Relaxed point defects in Nb5Si3 (I4/mcm)

Each is one defect in a periodic cell, named by the atoms that it adds and removes. Nearby atoms may have rearranged, and its site needn't be the most stable one. Unless it was free, the lattice is the bulk crystal's, which may come from another functional.

One interstitial He atom (HeNb10Si6), relaxed in r2SCAN with the lattice free:
17
Lattice="0.0302 0.0301 -5.1813 -5.0212 5.1116 -7.7719 4.9514 4.9517 7.712" pbc="T T T"
Nb -2.857 4.366 -7.741
Si -1.62 3.334 -5.678
Nb -2.779 5.777 -5.208
Nb -0.735 7.817 -5.242
Nb 0.093 5.047 -3.969
Si -0.025 10.012 -3.948
He -1.46 3.495 -3.505
Si -1.619 6.664 -2.668
Nb -0.619 2.067 -2.56
Nb 0.808 7.819 -2.631
Nb 0.073 5.028 -1.36
Si -0.024 9.981 -1.357
Nb 2.832 4.189 -0.061
Nb 0.792 2.145 -0.026
Si 1.696 6.65 -0.022
Si 1.679 3.305 2.514
Nb 2.835 5.732 2.55
